Relaxed structures: CrMoRu6

A uniaxial stress strained CrMoRu6 along [11-20]. Positive strain is tensile. The atoms and the rest of the lattice relaxed, so that the only stress is the imposed one.

CrMoRu6 (P-6m2), +1% uniaxial strain along [11-20], relaxed in r2SCAN (our DFT code):
{"group": "Amm2", "cell": {"a": 4.253, "b": 5.469, "c": 9.353}, "sites": [["Cr", "2a", 0, 0, 0.6668], ["Mo", "2b", 0.5, 0, 0.3334], ["Ru", "2a", 0, 0, 0.1652], ["Ru", "2b", 0.5, 0, 0.8295], ["Ru", "4d", 0, 0.2485, 0.9166], ["Ru", "4e", 0.5, 0.2431, 0.586]]}

CrMoRu6 (P-6m2), +1% uniaxial strain along [11-20], relaxed in PBEsol (our DFT code):
{"group": "Amm2", "cell": {"a": 4.24, "b": 5.44, "c": 9.304}, "sites": [["Cr", "2a", 0, 0, 0.6665], ["Mo", "2b", 0.5, 0, 0.3335], ["Ru", "2a", 0, 0, 0.1651], ["Ru", "2b", 0.5, 0, 0.8299], ["Ru", "4d", 0, 0.2483, 0.9167], ["Ru", "4e", 0.5, 0.2437, 0.5857]]}

CrMoRu6 (P-6m2), +2% uniaxial strain along [11-20], relaxed in r2SCAN (our DFT code):
{"group": "Amm2", "cell": {"a": 4.241, "b": 5.523, "c": 9.328}, "sites": [["Cr", "2a", 0, 0, 0.6669], ["Mo", "2b", 0.5, 0, 0.3336], ["Ru", "2a", 0, 0, 0.1647], ["Ru", "2b", 0.5, 0, 0.8299], ["Ru", "4d", 0, 0.2484, 0.9159], ["Ru", "4e", 0.5, 0.2424, 0.5865]]}

CrMoRu6 (P-6m2), +2% uniaxial strain along [11-20], relaxed in PBEsol (our DFT code):
{"group": "Amm2", "cell": {"a": 4.23, "b": 5.494, "c": 9.279}, "sites": [["Cr", "2a", 0, 0, 0.6664], ["Mo", "2b", 0.5, 0, 0.3337], ["Ru", "2a", 0, 0, 0.1647], ["Ru", "2b", 0.5, 0, 0.8303], ["Ru", "4d", 0, 0.2483, 0.9162], ["Ru", "4e", 0.5, 0.2431, 0.5863]]}

CrMoRu6 (P-6m2), +3% uniaxial strain along [11-20], relaxed in r2SCAN (our DFT code):
{"group": "Amm2", "cell": {"a": 4.23, "b": 5.577, "c": 9.302}, "sites": [["Cr", "2a", 0, 0, 0.667], ["Mo", "2b", 0.5, 0, 0.3339], ["Ru", "2a", 0, 0, 0.1641], ["Ru", "2b", 0.5, 0, 0.8303], ["Ru", "4d", 0, 0.2484, 0.9152], ["Ru", "4e", 0.5, 0.2417, 0.5871]]}

CrMoRu6 (P-6m2), +3% uniaxial strain along [11-20], relaxed in PBEsol (our DFT code):
{"group": "Amm2", "cell": {"a": 4.219, "b": 5.548, "c": 9.253}, "sites": [["Cr", "2a", 0, 0, 0.6664], ["Mo", "2b", 0.5, 0, 0.334], ["Ru", "2a", 0, 0, 0.1642], ["Ru", "2b", 0.5, 0, 0.8307], ["Ru", "4d", 0, 0.2482, 0.9155], ["Ru", "4e", 0.5, 0.2425, 0.5868]]}

CrMoRu6 (P-6m2), +3% uniaxial strain along [11-20], relaxed in LDA (VASP):
{"group": "Amm2", "cell": {"a": 4.189, "b": 5.516, "c": 9.197}, "sites": [["Cr", "2a", 0, 0, 0.6665], ["Mo", "2b", 0.5, 0, 0.334], ["Ru", "2a", 0, 0, 0.1639], ["Ru", "2b", 0.5, 0, 0.8305], ["Ru", "4d", 0, 0.2476, 0.9156], ["Ru", "4e", 0.5, 0.2421, 0.5869]]}

CrMoRu6 (P-6m2), +3% uniaxial strain along [11-20], other dimensions held, relaxed in r2SCAN (our DFT code):
{"group": "Amm2", "cell": {"a": 4.263, "b": 5.577, "c": 9.378}, "sites": [["Cr", "2a", 0, 0, 0.6673], ["Mo", "2b", 0.5, 0, 0.3336], ["Ru", "2a", 0, 0, 0.1645], ["Ru", "2b", 0.5, 0, 0.8298], ["Ru", "4d", 0, 0.2483, 0.9156], ["Ru", "4e", 0.5, 0.2418, 0.5868]]}

CrMoRu6 (P-6m2), +3% uniaxial strain along [11-20], other dimensions held, relaxed in PBEsol (our DFT code):
{"group": "Amm2", "cell": {"a": 4.25, "b": 5.548, "c": 9.33}, "sites": [["Cr", "2a", 0, 0, 0.6666], ["Mo", "2b", 0.5, 0, 0.3338], ["Ru", "2a", 0, 0, 0.1645], ["Ru", "2b", 0.5, 0, 0.8302], ["Ru", "4d", 0, 0.2481, 0.916], ["Ru", "4e", 0.5, 0.2427, 0.5865]]}
